Relaxed structures from a DFT study of Ge on N's site at the prismatic stacking fault on (11-20) in AlN (P63mc)

They can include metastable forms and reference structures, such as a clean host or a free molecule. Learned potentials proposed many of the starting structures, and made any amorphous part.

A guest at one site (Al120GeN119, charge -1), relaxed in r2SCAN:
240
Lattice="9.9579 0 0 0 10.7633 0 -2.4895 0 23.4933" pbc="T T T"
Al 0 0.906 0.706
N 3.083 0.905 0.697
Al 4.981 0.907 0.713
N 8.061 0.904 0.709
N 0.592 4.5 0.699
Al 2.49 4.501 0.697
N 5.572 4.499 0.704
Al 7.47 4.497 0.709
Al 0.001 6.291 0.71
N 3.082 6.291 0.705
Al 4.982 6.29 0.713
N 8.061 6.288 0.711
N 0.592 9.878 0.705
Al 2.492 9.879 0.708
N 5.572 9.878 0.71
Al 7.47 9.876 0.713
N 0.594 1.814 2.242
Al 2.492 1.816 2.236
N 3.084 3.607 2.236
N 5.575 1.813 2.251
Al 7.471 1.81 2.258
Al 0.001 3.605 2.253
Al 4.984 3.605 2.259
N 8.062 3.602 2.255
N 0.593 7.194 2.252
Al 2.493 7.198 2.255
N 5.573 7.194 2.257
Al 7.472 7.191 2.264
Al 0.003 8.985 2.262
N 3.084 8.987 2.256
Al 4.983 8.985 2.267
N 8.063 8.983 2.261
Al 0.002 0.917 3.795
N 3.092 0.919 3.764
Al 4.988 0.917 3.807
N 8.063 0.915 3.799
N 0.593 4.511 3.789
Al 2.492 4.52 3.777
N 5.577 4.509 3.798
Al 7.473 4.505 3.812
Al 0.004 6.301 3.812
N 3.084 6.312 3.8
Al 4.985 6.301 3.817
N 8.064 6.297 3.811
N 0.596 9.889 3.804
Al 2.497 9.897 3.808
N 5.577 9.887 3.81
Al 7.475 9.886 3.816
N 0.605 1.818 5.327
Al 2.505 1.833 5.293
N 5.574 1.818 5.347
Al 0.006 3.611 5.35
N 3.085 3.631 5.304
Al 7.469 1.816 5.357
Al 4.986 3.616 5.36
N 8.067 3.608 5.356
N 0.597 7.205 5.352
Al 2.498 7.236 5.35
N 5.58 7.201 5.36
Al 7.476 7.2 5.369
Al 0.01 8.992 5.367
N 3.09 9.017 5.356
Al 4.987 8.993 5.373
N 8.068 8.99 5.361
N 3.102 0.936 6.819
Al 2.49 4.609 6.821
Al -0.012 0.89 6.863
Al 5.011 0.917 6.923
N 8.073 0.897 6.875
N 0.592 4.529 6.877
N 5.591 4.513 6.896
Al 7.475 4.521 6.911
Al 0.005 6.311 6.915
Al 4.99 6.301 6.923
N 8.067 6.317 6.918
N 3.095 6.379 6.887
N 0.612 9.874 6.916
Al 2.513 9.908 6.932
N 5.575 9.874 6.924
Al 7.474 9.883 6.922
Al 2.394 1.978 8.201
N 3.11 3.732 8.272
N 0.514 1.83 8.367
N 5.718 1.813 8.409
Al 0.003 3.619 8.447
Al 7.588 1.831 8.458
Al 4.985 3.558 8.452
N 8.087 3.641 8.456
N 0.616 7.179 8.476
Al 2.515 7.207 8.506
N 5.587 7.189 8.485
Al 7.482 7.21 8.494
Al 0.032 8.966 8.488
N 3.1 9.016 8.503
Al 4.993 8.983 8.507
N 8.095 8.989 8.464
Al 0.167 0.936 10.038
Al 5.296 0.975 10.045
N 8.142 0.972 10.025
Al 2.542 4.275 10.022
N 0.618 4.401 9.999
N 5.585 4.417 9.989
Al 7.481 4.488 9.997
Al 0.043 6.257 10.001
N 3.1 6.298 9.999
Al 4.982 6.261 10.001
N 8.093 6.339 10.006
N 0.612 9.801 10.026
N 5.649 9.823 10.014
Al 7.542 9.871 10.01
Al 2.51 9.959 10.036
Ge 3.09 1.651 10.286
N 8.079 4.401 11.809
Al 0.026 4.458 11.804
Al 4.986 4.464 11.806
Al 2.508 6.241 11.79
N 0.606 6.318 11.816
N 5.601 6.322 11.809
Al 7.493 6.262 11.808
N 8.088 9.733 11.812
Al -0.006 9.798 11.822
Al 5.014 9.89 11.813
N 5.744 0.897 11.913
Al 7.61 0.852 11.868
N 3.107 4.454 11.877
N 3.105 9.749 11.861
N 0.484 0.846 11.967
Al 2.36 0.748 12.17
N 5.578 3.574 13.346
Al 7.469 3.553 13.335
Al 0.01 7.159 13.341
Al 4.984 7.17 13.325
Al 7.464 8.918 13.337
Al -0.018 1.802 13.429
Al 5.003 1.777 13.354
N 8.078 1.789 13.415
Al 2.512 3.534 13.356
N 0.611 3.569 13.352
N 3.096 7.121 13.355
N 8.075 7.139 13.352
N 0.613 8.932 13.369
Al 2.505 8.879 13.368
N 5.576 8.953 13.352
N 3.103 1.755 13.532
N 5.575 0.877 14.938
Al 7.463 0.866 14.923
Al 0.007 4.471 14.897
N 3.085 4.452 14.926
Al 4.979 4.471 14.894
N 8.065 4.46 14.901
Al 2.497 6.235 14.899
Al 7.47 6.248 14.895
N 0.597 6.258 14.907
N 5.574 6.264 14.898
Al 0.005 9.847 14.903
N 3.082 9.826 14.926
N 8.063 9.837 14.898
Al 4.984 9.851 14.901
N 0.601 0.873 14.966
Al 2.498 0.858 15.023
Al 7.472 3.571 16.448
Al 0.003 7.156 16.447
Al 4.983 7.158 16.443
N 8.062 7.156 16.45
Al 7.472 8.949 16.447
Al -0.003 1.779 16.485
N 3.091 1.781 16.533
Al 4.986 1.78 16.471
N 8.06 1.777 16.474
N 0.592 3.57 16.461
Al 2.495 3.567 16.467
N 5.574 3.575 16.456
N 3.083 7.149 16.456
N 0.592 8.947 16.464
Al 2.491 8.936 16.466
N 5.574 8.95 16.459
N 0.592 0.879 18.033
Al 2.49 0.878 18.048
N 5.574 0.881 18.025
Al 7.469 0.882 18.014
N -1.897 4.474 18.004
Al 0.001 4.474 18.001
N 3.083 4.475 18.017
Al 4.981 4.474 18
N 0.592 6.265 18.008
Al 2.492 6.263 18.005
N 5.572 6.267 18.006
Al 7.47 6.266 17.998
N 3.081 9.849 18.017
N -1.898 9.852 18.005
Al 0.001 9.851 18.006
Al 4.982 9.853 18.004
N -1.898 1.79 19.561
Al -0.002 1.789 19.564
N 3.083 1.79 19.582
Al 4.981 1.788 19.562
N 0.591 3.58 19.557
Al 2.491 3.581 19.561
N 5.571 3.581 19.558
Al 7.469 3.582 19.551
N -1.898 7.169 19.551
Al 0.001 7.168 19.551
N 3.081 7.168 19.557
Al 4.98 7.168 19.551
N 0.591 8.959 19.562
Al 2.49 8.958 19.562
N 5.571 8.96 19.56
Al 7.469 8.961 19.553
N 0.592 0.892 21.111
Al 2.49 0.894 21.119
N 5.571 0.893 21.113
Al 7.468 0.895 21.107
N -1.898 4.487 21.1
Al 0 4.486 21.099
N 3.082 4.487 21.107
Al 4.98 4.485 21.102
N 0.591 6.277 21.105
Al 2.491 6.277 21.106
N 5.57 6.277 21.106
Al 7.469 6.278 21.102
N -1.899 9.866 21.102
Al 0 9.865 21.104
N 3.081 9.865 21.109
Al 4.98 9.865 21.105
N -1.898 1.802 22.649
Al 0 1.801 22.65
N 0.592 3.592 22.647
N -1.898 7.182 22.649
N 3.082 1.802 22.659
Al 4.98 1.799 22.656
Al 2.491 3.593 22.656
N 5.57 3.591 22.654
Al 7.468 3.593 22.65
Al 0.001 7.182 22.65
N 3.082 7.182 22.653
Al 4.98 7.18 22.654
N 0.592 8.972 22.655
Al 2.491 8.973 22.659
N 5.571 8.972 22.657
Al 7.469 8.974 22.654

A guest at one site (Al120GeN119, charge -1), relaxed in r2SCAN:
240
Lattice="9.9579 0 0 0 10.7633 0 -2.4895 0 23.4933" pbc="T T T"
Al 0.001 0.899 0.708
N 3.081 0.898 0.699
Al 4.98 0.899 0.714
N 8.06 0.897 0.704
N 0.591 4.491 0.692
Al 2.49 4.491 0.685
N 5.572 4.49 0.702
Al 7.468 4.488 0.707
Al 0 6.282 0.706
N 3.082 6.282 0.692
Al 4.981 6.282 0.711
N 8.06 6.28 0.706
N 0.591 9.871 0.704
Al 2.49 9.873 0.705
N 5.572 9.871 0.709
Al 7.469 9.869 0.714
Al -0.001 3.587 2.242
N 3.089 3.584 2.206
N 8.06 3.586 2.244
N 0.592 7.18 2.247
Al 2.491 7.185 2.242
N 3.082 8.976 2.244
N 0.593 1.797 2.251
Al 2.494 1.799 2.255
N 5.573 1.794 2.26
Al 7.471 1.794 2.262
Al 4.984 3.587 2.257
N 5.574 7.18 2.254
Al 7.471 7.176 2.265
Al 0.002 8.972 2.259
Al 4.982 8.972 2.265
N 8.062 8.968 2.256
Al 2.499 4.486 3.74
Al 0.009 0.898 3.812
N 3.084 0.907 3.797
Al 4.978 0.899 3.822
N 8.065 0.894 3.802
N 0.599 4.484 3.772
N 5.575 4.482 3.798
Al 7.467 4.48 3.806
Al 0.003 6.272 3.803
N 3.085 6.279 3.769
Al 4.986 6.273 3.81
N 8.063 6.273 3.807
N 0.594 9.869 3.802
Al 2.496 9.884 3.798
N 5.576 9.869 3.809
Al 7.472 9.868 3.814
Al -0.004 3.566 5.318
N 3.092 3.602 5.256
N 8.079 3.562 5.322
N 0.598 7.179 5.336
Al 2.498 7.209 5.306
N 3.096 8.969 5.31
N 0.611 1.78 5.363
Al 2.515 1.799 5.385
N 5.565 1.785 5.376
Al 7.466 1.786 5.365
Al 4.997 3.594 5.387
N 5.579 7.167 5.355
Al 7.469 7.175 5.367
Al -0.001 8.96 5.353
Al 4.99 8.958 5.366
N 8.061 8.967 5.356
Al 2.392 4.616 6.696
N 0.502 4.514 6.831
N 3.094 6.36 6.833
Al -0.002 0.841 6.89
N 3.093 0.784 6.869
Al 4.994 0.877 6.945
N 8.08 0.874 6.885
N 5.731 4.494 6.867
Al 7.599 4.499 6.895
Al 4.997 6.231 6.913
Al -0.007 6.302 6.906
N 8.077 6.324 6.925
N 0.601 9.814 6.913
Al 2.504 9.791 6.89
N 5.578 9.831 6.926
Al 7.47 9.859 6.921
Al 2.405 1.514 8.474
N 0.52 1.667 8.479
N 5.73 1.701 8.484
Al 7.598 1.773 8.485
Al 0.178 3.554 8.483
Ge 3.134 3.591 8.507
Al 5.364 3.557 8.497
N 8.144 3.587 8.477
N 0.616 7.141 8.475
Al 2.513 7.135 8.477
N 5.575 7.134 8.477
Al 7.468 7.193 8.494
Al 0.015 8.921 8.485
N 3.092 8.924 8.457
Al 4.981 8.917 8.485
N 8.077 8.974 8.477
Al 0.008 0.826 10.031
N 3.106 0.757 9.997
Al 5 0.862 9.979
N 8.094 0.919 10.04
Al 7.631 4.509 10.04
Al 0.009 6.328 10.045
Al 4.987 6.255 10.017
N 8.09 6.402 10.045
N 0.608 9.725 10.045
Al 2.517 9.72 10.049
N 5.593 9.755 10.023
Al 7.483 9.84 10.02
N 0.478 4.468 10.092
N 5.755 4.452 10.077
N 3.085 6.478 10.122
Al 2.366 4.624 10.256
Al 2.515 0.842 11.795
N 0.619 0.927 11.826
N 5.576 0.945 11.809
Al 7.475 0.878 11.818
Al 5.018 4.513 11.83
Al 7.456 6.304 11.831
N 5.572 6.377 11.845
Al 0.013 9.839 11.841
Al 4.991 9.848 11.82
N 8.075 9.788 11.839
N 8.084 4.478 11.888
Al -0.01 4.552 11.89
N 0.629 6.392 11.861
Al 2.536 6.405 11.911
N 3.099 9.748 11.871
N 3.113 4.562 11.966
Al 0.013 1.816 13.326
N 3.086 1.792 13.326
Al 4.981 1.817 13.323
N 8.073 1.789 13.341
N 0.606 3.601 13.373
Al 2.499 3.588 13.376
N 5.582 3.596 13.362
Al 7.472 3.574 13.355
Al -0.002 7.213 13.375
Al 4.99 7.216 13.373
N 8.067 7.178 13.375
N 0.6 8.988 13.391
Al 2.491 8.969 13.406
N 5.589 8.994 13.374
Al 7.473 8.955 13.361
N 3.108 7.219 13.456
N 0.593 0.919 14.902
Al 2.492 0.91 14.895
N 5.572 0.92 14.897
Al 7.47 0.901 14.895
Al 0.001 4.495 14.918
N 3.084 4.482 14.945
Al 4.98 4.498 14.908
N 8.062 4.48 14.919
N 0.592 6.287 14.924
Al 2.492 6.271 14.942
N 5.577 6.287 14.921
Al 7.471 6.271 14.911
Al -0.002 9.894 14.918
N 3.086 9.891 14.937
Al 4.983 9.893 14.909
N 8.061 9.874 14.916
Al 4.981 1.806 16.448
Al 0.001 1.805 16.45
N 3.082 1.803 16.456
N 8.06 1.799 16.452
N 0.592 3.594 16.467
Al 2.49 3.591 16.474
N 5.573 3.596 16.461
Al 7.469 3.591 16.458
Al 0.001 7.187 16.463
N 3.082 7.187 16.483
Al 4.981 7.186 16.461
N 8.061 7.183 16.462
N 0.592 8.98 16.463
Al 2.492 8.98 16.468
N 5.57 8.98 16.459
Al 7.469 8.976 16.456
N 0.591 0.903 18.004
Al 2.49 0.903 18.003
N 5.569 0.904 18.003
Al 7.468 0.902 18
N -1.899 4.492 18.009
Al -0.001 4.493 18.007
N 3.081 4.494 18.021
Al 4.979 4.493 18.006
N 0.59 6.285 18.013
Al 2.49 6.285 18.019
N 5.571 6.285 18.013
Al 7.468 6.284 18.006
N -1.899 9.874 18.009
Al -0.001 9.876 18.008
N 3.081 9.877 18.018
Al 4.979 9.876 18.006
N -1.9 1.801 19.552
Al 0 1.801 19.551
N 3.08 1.801 19.555
Al 4.978 1.8 19.552
N 0.591 3.591 19.553
Al 2.489 3.592 19.56
N 5.569 3.592 19.555
Al 7.467 3.592 19.553
N -1.9 7.184 19.556
Al -0.001 7.184 19.556
N 3.081 7.185 19.565
Al 4.979 7.183 19.558
N 0.59 8.975 19.556
Al 2.489 8.976 19.561
N 5.569 8.975 19.557
Al 7.467 8.975 19.555
N 0.59 0.901 21.099
Al 2.489 0.902 21.105
N 5.569 0.901 21.101
Al 7.468 0.902 21.101
N -1.9 4.492 21.098
Al -0.001 4.491 21.097
N 3.081 4.492 21.106
Al 4.978 4.49 21.103
N 0.59 6.282 21.1
Al 2.489 6.283 21.109
N 5.569 6.282 21.105
Al 7.467 6.284 21.103
N -1.9 9.874 21.103
Al -0.001 9.874 21.103
N 3.08 9.874 21.108
Al 4.978 9.872 21.106
N -1.899 1.799 22.648
Al 0.001 1.799 22.65
N 0.592 3.589 22.635
N 5.569 3.589 22.647
Al 7.467 3.591 22.646
N -1.899 7.183 22.647
Al -0.001 7.183 22.647
N 0.591 8.974 22.646
N 3.08 1.799 22.653
Al 4.979 1.798 22.654
Al 2.49 3.591 22.653
N 3.081 7.183 22.653
Al 4.979 7.181 22.656
Al 2.49 8.974 22.657
N 5.569 8.972 22.652
Al 7.468 8.974 22.653

A guest at one site (Al120GeN119, charge -1), relaxed in r2SCAN:
240
Lattice="9.9579 0 0 0 10.7633 0 -2.4895 0 23.4933" pbc="T T T"
N 3.092 0.896 0.648
Al 0.001 0.899 0.688
Al 4.988 0.9 0.703
N 8.063 0.898 0.691
N 0.595 4.493 0.692
Al 2.494 4.498 0.687
N 5.576 4.492 0.699
Al 7.474 4.488 0.71
Al 0.005 6.284 0.706
N 3.085 6.289 0.693
Al 4.985 6.285 0.712
N 8.064 6.281 0.704
N 0.596 9.872 0.698
Al 2.498 9.874 0.704
N 5.576 9.869 0.707
Al 7.474 9.869 0.71
N 0.601 1.798 2.217
Al 2.501 1.801 2.178
N 5.579 1.797 2.244
Al 0.006 3.587 2.249
N 3.088 3.594 2.215
N 0.597 7.184 2.248
Al 2.499 7.199 2.247
N 3.086 8.985 2.249
Al 7.471 1.793 2.253
Al 4.99 3.588 2.257
N 8.067 3.587 2.253
N 5.579 7.184 2.256
Al 7.475 7.182 2.261
Al 0.013 8.977 2.261
Al 4.981 8.977 2.271
N 8.068 8.971 2.252
N 3.098 0.918 3.688
Al -0.003 0.884 3.766
Al 5.001 0.912 3.833
N 8.08 0.876 3.771
N 0.601 4.498 3.78
Al 2.501 4.527 3.751
N 5.582 4.485 3.8
Al 7.472 4.488 3.812
Al 0.002 6.277 3.8
N 3.1 6.286 3.762
Al 4.994 6.276 3.813
N 8.064 6.281 3.803
N 0.615 9.862 3.811
Al 2.52 9.879 3.84
N 5.567 9.866 3.823
Al 7.468 9.863 3.814
Al 2.399 1.933 5.122
N 0.506 1.842 5.272
N 5.731 1.817 5.318
N 3.097 3.681 5.282
Al 2.508 7.101 5.345
Al 0 8.927 5.341
N 3.098 8.857 5.33
N 8.082 8.946 5.334
Al 7.606 1.807 5.352
Al -0.001 3.629 5.355
Al 5.002 3.56 5.365
N 8.08 3.637 5.371
N 0.604 7.134 5.359
N 5.581 7.151 5.375
Al 7.474 7.168 5.373
Al 5.002 8.964 5.4
Al 0.216 0.887 6.931
Al 5.335 0.881 6.929
N 8.155 0.905 6.933
Al 2.517 4.445 6.926
N 0.613 4.465 6.931
N 5.569 4.458 6.933
Al 7.467 4.5 6.929
Al 0.018 6.259 6.931
N 3.084 6.257 6.935
Al 4.982 6.252 6.931
N 8.073 6.292 6.935
Al 2.402 9.591 6.925
N 0.508 9.741 6.933
N 5.732 9.789 6.933
Al 7.609 9.846 6.93
Ge 3.091 0.921 6.95
N 5.733 1.812 8.545
Al 7.598 1.826 8.513
Al 5 3.542 8.504
Al -0.004 3.612 8.509
N 8.085 3.642 8.493
N 0.612 7.133 8.504
Al 2.507 7.132 8.525
N 5.588 7.148 8.49
Al 7.474 7.189 8.498
Al 0.003 8.912 8.529
N 3.107 8.875 8.529
Al 5.002 8.949 8.47
N 8.09 8.955 8.531
N 0.518 1.84 8.592
N 3.108 3.698 8.572
Al 2.397 1.977 8.763
Al 5.016 0.919 10.011
N 0.615 4.442 10.043
N 5.589 4.426 10.033
Al 7.475 4.492 10.023
Al 0.009 6.276 10.035
Al 4.999 6.279 10.024
N 8.074 6.343 10.033
N 0.63 9.807 10.023
N 5.571 9.807 10.013
Al 2.533 9.906 9.985
Al 7.471 9.865 10.021
Al -0.005 0.88 10.061
N 8.084 0.939 10.056
Al 2.51 4.55 10.068
N 3.109 6.36 10.077
N 3.12 1.032 10.161
N 5.601 0.946 11.841
Al 7.487 0.874 11.838
N 8.079 4.422 11.832
Al 0.015 4.491 11.834
Al 4.992 4.492 11.828
N 0.606 6.348 11.844
N 5.592 6.344 11.837
Al 7.483 6.275 11.829
Al 0.024 9.846 11.825
N 3.094 9.784 11.83
N 8.081 9.78 11.829
Al 4.986 9.871 11.815
N 0.604 0.932 11.863
Al 2.499 0.865 11.891
N 3.097 4.441 11.865
Al 2.505 6.296 11.857
Al 4.989 1.81 13.344
Al 7.473 3.561 13.342
Al 4.988 7.199 13.349
Al 7.471 8.942 13.344
Al 0.002 1.809 13.356
N 3.097 1.786 13.39
N 8.072 1.782 13.361
N 0.603 3.59 13.359
Al 2.496 3.563 13.359
N 5.583 3.593 13.355
Al 0.002 7.195 13.356
N 3.098 7.171 13.381
N 8.071 7.162 13.362
Al 2.498 8.945 13.35
N 0.606 8.969 13.365
N 5.581 8.978 13.353
N 0.595 0.9 14.913
Al 2.492 0.886 14.921
N 5.575 0.902 14.907
Al 7.47 0.884 14.903
Al 0.002 4.491 14.902
N 3.084 4.477 14.914
Al 4.981 4.492 14.9
N 8.062 4.474 14.902
N 0.595 6.28 14.909
Al 2.493 6.266 14.913
N 5.574 6.283 14.906
Al 7.47 6.264 14.903
Al 0.003 9.874 14.902
N 3.084 9.86 14.908
Al 4.982 9.876 14.898
N 8.063 9.857 14.902
Al 7.471 3.584 16.448
N 5.572 8.97 16.45
Al 7.471 8.965 16.448
Al 0.002 1.796 16.452
N 3.085 1.794 16.463
Al 4.983 1.796 16.451
N 8.062 1.792 16.451
N 0.593 3.588 16.452
Al 2.493 3.584 16.456
N 5.573 3.589 16.451
Al 0.003 7.177 16.451
N 3.084 7.175 16.458
Al 4.982 7.178 16.451
N 8.062 7.173 16.451
N 0.593 8.969 16.452
Al 2.493 8.966 16.452
N 0.593 0.895 17.998
Al 2.492 0.895 18.005
N 5.572 0.896 18.001
Al 7.47 0.895 17.997
N -1.897 4.486 17.998
Al 0.002 4.488 17.997
N 3.083 4.487 18.004
Al 4.981 4.487 17.999
N 0.593 6.279 18.001
Al 2.492 6.278 18.004
N 5.572 6.279 18.002
Al 7.47 6.278 17.999
N -1.897 9.867 17.999
Al 0.002 9.868 17.998
N 3.083 9.867 18.003
Al 4.981 9.868 17.999
N -1.897 1.798 19.542
Al 0.002 1.797 19.541
N 3.083 1.798 19.549
Al 4.981 1.796 19.548
N 0.593 3.589 19.543
N 5.572 3.588 19.548
Al 7.47 3.589 19.547
N -1.897 7.179 19.547
Al 0.002 7.179 19.548
N 0.593 8.969 19.547
N 5.572 8.97 19.548
Al 7.47 8.97 19.549
Al 2.492 3.589 19.551
N 3.083 7.179 19.551
Al 4.981 7.178 19.551
Al 2.492 8.97 19.553
N 0.595 0.897 21.079
Al 2.493 0.899 21.099
N 5.572 0.897 21.093
Al 7.469 0.898 21.091
N -1.896 4.491 21.091
Al 0.002 4.491 21.091
N 3.084 4.49 21.096
Al 4.982 4.488 21.1
N 0.594 6.282 21.093
Al 2.493 6.282 21.103
N 5.572 6.28 21.098
Al 7.471 6.282 21.099
N -1.896 9.87 21.094
Al 0.004 9.87 21.097
N 3.083 9.87 21.099
Al 4.982 9.869 21.101
N -1.896 1.801 22.629
Al 0.003 1.801 22.621
N 3.086 1.8 22.64
Al 4.982 1.798 22.645
N 0.595 3.593 22.631
Al 2.495 3.592 22.649
N 5.573 3.59 22.645
Al 7.471 3.592 22.644
N -1.895 7.181 22.643
Al 0.004 7.183 22.644
N 3.085 7.181 22.647
N 0.595 8.972 22.641
N 5.574 8.97 22.646
Al 7.472 8.972 22.649
Al 4.983 7.179 22.653
Al 2.493 8.973 22.655

A guest at one site (Al120GeN119, charge -1), relaxed in r2SCAN:
240
Lattice="9.9579 0 0 0 10.7633 0 -2.4895 0 23.4933" pbc="T T T"
Al 2.501 4.485 0.623
Al 0.014 0.898 0.705
N 3.087 0.905 0.693
Al 4.981 0.899 0.715
N 8.069 0.893 0.695
N 0.602 4.483 0.663
N 5.58 4.482 0.689
Al 7.472 4.478 0.698
Al 0.007 6.272 0.694
N 3.089 6.278 0.659
Al 4.99 6.273 0.701
N 8.067 6.271 0.697
N 0.598 9.869 0.693
Al 2.499 9.883 0.692
N 5.579 9.869 0.7
Al 7.476 9.866 0.705
N 3.098 3.6 2.132
Al -0.001 3.567 2.211
N 8.081 3.559 2.215
N 0.602 7.181 2.226
Al 2.502 7.207 2.197
N 5.583 7.169 2.245
Al 0.002 8.961 2.244
N 3.1 8.966 2.204
N 8.065 8.964 2.247
N 0.615 1.782 2.256
Al 2.52 1.797 2.285
N 5.567 1.786 2.269
Al 7.468 1.782 2.258
Al 5.001 3.596 2.278
Al 7.473 7.171 2.256
Al 4.994 8.96 2.257
Al 2.399 4.612 3.567
N 0.507 4.524 3.719
N 3.098 6.358 3.727
Al 0.001 0.846 3.786
N 3.098 0.77 3.773
Al 5.001 0.884 3.844
N 8.082 0.863 3.776
N 5.733 4.501 3.761
Al 7.607 4.488 3.796
Al 5.003 6.243 3.809
Al 0 6.311 3.801
N 8.082 6.318 3.814
N 0.605 9.816 3.803
Al 2.508 9.777 3.789
N 5.581 9.834 3.817
Al 7.475 9.848 3.816
Al 2.403 1.493 5.376
N 0.509 1.664 5.377
N 5.731 1.711 5.378
Al 7.608 1.755 5.377
Al 0.213 3.573 5.378
Ge 3.1 3.584 5.385
Al 5.345 3.572 5.378
N 8.153 3.58 5.378
N 0.616 7.149 5.378
Al 2.521 7.113 5.378
N 5.569 7.142 5.378
Al 7.47 7.173 5.377
Al 0.02 8.944 5.376
N 3.087 8.925 5.376
Al 4.986 8.938 5.377
N 8.073 8.967 5.377
Al 5.001 0.873 6.907
Al 5 6.233 6.943
Al -0.003 6.304 6.95
N 8.081 6.326 6.941
N 5.581 9.826 6.937
Al 7.473 9.855 6.935
Al 0 0.834 6.963
N 3.098 0.773 6.977
N 8.082 0.869 6.976
N 0.505 4.518 7.038
N 5.733 4.494 6.995
Al 7.607 4.498 6.957
N 3.098 6.368 7.029
N 0.605 9.807 6.951
Al 2.507 9.782 6.961
Al 2.395 4.627 7.193
N 0.623 1.772 8.489
Al 2.521 1.817 8.466
N 5.575 1.779 8.48
Al 7.468 1.803 8.496
Al -0.003 3.543 8.546
Al 5.003 3.576 8.482
N 8.087 3.567 8.536
N 0.611 7.169 8.526
N 5.59 7.158 8.508
Al 7.473 7.191 8.503
Al 0.002 8.937 8.514
Al 4.995 8.937 8.502
N 3.109 8.974 8.546
N 8.073 8.971 8.504
N 3.108 3.605 8.62
Al 2.502 7.227 8.565
Al 0.021 0.895 10.014
Al 4.986 0.898 10.006
N 3.094 0.967 10.024
N 8.079 0.957 10.024
N 5.589 4.414 10.04
Al 7.476 4.478 10.027
Al 0.015 6.259 10.027
Al 4.994 6.267 10.023
N 8.08 6.33 10.025
N 0.607 9.808 10.028
N 5.591 9.808 10.023
Al 2.505 9.891 10.025
Al 7.483 9.872 10.016
N 0.611 4.404 10.065
Al 2.507 4.47 10.107
N 3.097 6.338 10.066
Al 2.505 0.908 11.819
Al 7.48 0.897 11.816
N 0.608 0.966 11.825
N 5.585 0.968 11.82
N 8.073 4.426 11.838
Al 0.006 4.492 11.844
Al 4.999 4.494 11.834
N 0.605 6.344 11.837
Al 2.502 6.289 11.849
N 5.591 6.346 11.832
Al 7.483 6.276 11.821
N 3.097 9.817 11.833
N 8.076 9.807 11.826
Al 0.013 9.877 11.821
Al 4.992 9.879 11.817
N 3.106 4.444 11.885
Al 0.004 1.818 13.34
Al 4.984 1.819 13.338
N 8.071 1.787 13.348
Al 7.472 3.567 13.346
Al 0.002 7.205 13.343
Al 4.985 7.205 13.341
N 8.07 7.173 13.35
N 0.603 8.984 13.349
Al 2.494 8.96 13.343
N 5.581 8.985 13.347
Al 7.472 8.952 13.337
N 3.093 1.792 13.355
N 0.602 3.596 13.363
Al 2.493 3.569 13.368
N 5.584 3.597 13.36
N 3.094 7.184 13.366
N 0.594 0.907 14.895
Al 2.491 0.891 14.898
N 5.573 0.907 14.895
Al 7.47 0.89 14.893
Al 0.001 4.5 14.9
N 3.084 4.486 14.913
Al 4.981 4.499 14.9
N 8.062 4.483 14.898
N 0.594 6.29 14.897
Al 2.492 6.276 14.904
N 5.573 6.29 14.897
Al 7.47 6.273 14.894
Al 0.001 9.881 14.894
N 3.084 9.867 14.9
Al 4.981 9.881 14.894
N 8.062 9.863 14.894
Al 0.003 1.8 16.442
N 3.083 1.797 16.446
Al 4.982 1.8 16.443
N 8.061 1.795 16.441
N 0.594 3.592 16.442
N 5.573 3.592 16.445
Al 7.47 3.588 16.442
Al 0.002 7.184 16.442
N 3.084 7.181 16.448
Al 4.982 7.183 16.445
N 8.061 7.179 16.441
N 0.593 8.975 16.441
Al 2.493 8.972 16.446
N 5.572 8.975 16.442
Al 7.471 8.971 16.442
Al 2.492 3.589 16.452
N 0.593 0.899 17.99
Al 2.492 0.899 17.996
N 5.572 0.899 17.992
Al 7.471 0.898 17.992
N -1.897 4.489 17.988
Al 0.002 4.49 17.986
N 3.084 4.49 17.996
Al 4.982 4.489 17.994
N 0.593 6.282 17.988
Al 2.493 6.281 17.996
N 5.572 6.282 17.993
Al 7.47 6.281 17.991
N -1.896 9.87 17.991
Al 0.003 9.872 17.991
N 3.083 9.871 17.995
Al 4.982 9.871 17.994
N -1.896 1.797 19.538
Al 0.004 1.797 19.541
N 3.083 1.797 19.543
Al 4.982 1.796 19.545
N 0.595 3.588 19.523
Al 2.493 3.589 19.544
N 5.573 3.588 19.537
Al 7.47 3.589 19.536
N -1.896 7.181 19.536
Al 0.003 7.182 19.536
N 3.084 7.181 19.541
Al 4.982 7.179 19.545
N 0.594 8.973 19.535
Al 2.493 8.972 19.546
N 5.573 8.971 19.541
Al 7.471 8.972 19.542
N 0.595 0.897 21.084
Al 2.494 0.898 21.099
N 5.574 0.896 21.089
Al 7.473 0.898 21.093
N -1.895 4.49 21.075
Al 0.004 4.49 21.066
N 3.087 4.489 21.086
Al 4.983 4.487 21.09
N 0.595 6.282 21.075
Al 2.495 6.28 21.094
N 5.574 6.279 21.089
Al 7.472 6.281 21.088
N -1.895 9.869 21.087
Al 0.005 9.871 21.088
N 3.085 9.869 21.092
Al 4.983 9.867 21.097
N -1.893 1.795 22.636
Al 0.009 1.797 22.642
N 3.087 1.793 22.645
Al 4.985 1.792 22.647
N 0.603 3.583 22.585
Al 2.499 3.586 22.641
N 5.574 3.584 22.629
Al 7.47 3.586 22.626
N -1.894 7.179 22.63
Al 0.005 7.185 22.625
N 3.087 7.179 22.637
Al 4.985 7.174 22.648
N 0.596 8.976 22.629
Al 2.496 8.972 22.649
N 5.575 8.967 22.64
Al 7.474 8.971 22.643
